Relaxed structures from a DFT study of the aqueous cleavage of the Si-Si bond of SiF-Si across the dimer of a nine-atom cage cut from Si(100) and capped with H (a cluster model of silicon) by HF; 3 further explicit waters

They can include metastable forms and fragments. Learned potentials proposed many of the starting structures.

The reactants' complex (2 F, 20 H, 3 O and 9 Si atoms, singlet), relaxed in B3LYP-D4 in a continuum of water:
34
pbc="F F F"
F -0.818 2.386 -1.064
Si -1.161 0.945 -0.318
Si -3.473 0.559 -0.137
Si -3.445 -1.789 0.012
Si -2.296 -2.45 1.957
Si -0.132 -1.53 2.047
Si -0.261 0.811 1.851
Si 1.037 -2.039 0.073
Si -0.27 -0.904 -1.52
Si -2.143 -2.286 -1.879
F 2.775 3.684 0.772
O 3.858 1.106 0.805
O 3.163 0.987 -1.857
O 1.855 3.284 -1.418
H -4.072 1.244 1.039
H -4.188 0.985 -1.371
H -4.809 -2.386 -0.015
H -3.065 -2.018 3.157
H -2.2 -3.935 1.985
H 0.565 -1.966 3.289
H -1.133 1.462 2.864
H 1.1 1.404 1.918
H 2.419 -1.496 0.152
H 1.112 -3.497 -0.213
H 0.443 -0.505 -2.761
H -2.876 -1.896 -3.115
H -1.764 -3.72 -1.983
H 2.354 3.54 -0.156
H 3.489 2 0.957
H 3.278 0.51 1.305
H 3.959 1.079 -2.403
H 3.49 0.926 -0.925
H 0.906 3.069 -1.354
H 2.304 2.435 -1.693

The products' complex (2 F, 20 H, 3 O and 9 Si atoms, singlet), relaxed in B3LYP-D4 in a continuum of water:
34
pbc="F F F"
F -2.493 0.175 -3.194
Si -1.434 0.855 -2.151
Si -2.564 1.618 -0.234
Si -1.291 1.411 1.729
Si -0.024 -0.562 1.795
Si 1.509 -0.607 0.018
Si 0.564 -0.387 -2.125
Si 2.957 1.223 0.28
Si 1.681 3.182 0.083
Si 0.15 3.261 1.858
F -1.064 2.225 -2.989
O -2.146 -1.333 -0.785
O -0.823 -3.716 -0.792
O 0.879 -4.3 1.307
H -3.849 0.882 -0.112
H -2.886 3.06 -0.437
H -2.226 1.446 2.892
H 0.775 -0.548 3.054
H -0.893 -1.763 1.829
H 2.298 -1.872 0.06
H 0.293 -1.719 -2.728
H 1.552 0.311 -2.996
H 4.023 1.18 -0.759
H 3.611 1.194 1.618
H 0.923 3.118 -1.197
H -0.643 4.521 1.816
H 0.902 3.233 3.144
H 1.117 -5.24 1.332
H -0.282 -3.76 -1.594
H -3.022 -1.547 -1.139
H 2.537 4.4 0.049
H -0.197 -3.909 -0.053
H 1.725 -3.837 1.199
H -1.659 -2.196 -0.775

An intermediate (2 F, 20 H, 3 O and 9 Si atoms, singlet), relaxed in B3LYP-D4 in a continuum of water:
34
pbc="F F F"
F -1.916 1.842 -0.601
Si -1.102 0.631 0.252
Si -2.681 -1.044 -0.572
Si -1.522 -3.089 -0.494
Si -0.892 -3.609 1.707
Si 0.088 -1.74 2.74
Si -1.401 0.075 2.528
Si 1.926 -1.043 1.454
Si 0.886 -0.403 -0.556
Si 0.396 -2.415 -1.664
F -0.011 2.051 0.819
O 3.409 2.954 -1.433
O -0.652 3.295 -2.622
O 1.047 3.708 -0.751
H -3.058 -0.861 -2.012
H -3.982 -1.145 0.163
H -2.207 -4.262 -1.115
H 0.059 -4.758 1.718
H -2.09 -4.028 2.493
H 0.437 -2.059 4.156
H -1.035 1.143 3.503
H -2.79 -0.363 2.847
H 2.59 0.122 2.107
H 2.952 -2.111 1.287
H 1.75 0.513 -1.354
H 0.064 -2.191 -3.101
H 1.533 -3.378 -1.612
H 0.671 3.054 -0.071
H 4.086 3.235 -0.796
H 3.453 1.983 -1.436
H -1.134 4.078 -2.932
H -1.288 2.796 -2.072
H 0.426 3.62 -1.565
H 1.988 3.398 -1.014

An intermediate (2 F, 20 H, 3 O and 9 Si atoms, singlet), relaxed in B3LYP-D4 in a continuum of water:
34
pbc="F F F"
F 1.91 -1.906 0.49
Si 0.375 -2.209 0.977
Si -0.744 -3.345 -0.757
Si -1.923 -1.825 -2.094
Si -3.367 -0.678 -0.64
Si -2.116 0.871 0.603
Si -0.585 -0.286 1.964
Si -1.008 2.272 -0.921
Si 0.8 1.057 -1.81
Si -0.441 -0.38 -3.211
F 0.632 -3.271 2.193
O 2.931 1.57 0.532
O 3.801 -0.38 1.952
O 1.597 3.268 1.94
H 0.27 -4.131 -1.513
H -1.671 -4.295 -0.08
H -2.729 -2.635 -3.056
H -4.392 0.063 -1.428
H -4.09 -1.643 0.237
H -3.026 1.596 1.54
H 0.522 0.576 2.459
H -1.301 -0.83 3.155
H -0.541 3.462 -0.135
H -2.071 2.815 -1.827
H 1.21 2.027 -2.908
H -1.288 0.317 -4.233
H 0.444 -1.285 -4.011
H 2.4 2.229 1.112
H 2.28 1.208 -0.184
H 3.256 0.791 1.121
H 3.538 -0.301 2.883
H 3.306 -1.147 1.613
H 1.138 2.811 2.664
H 0.882 3.613 1.377
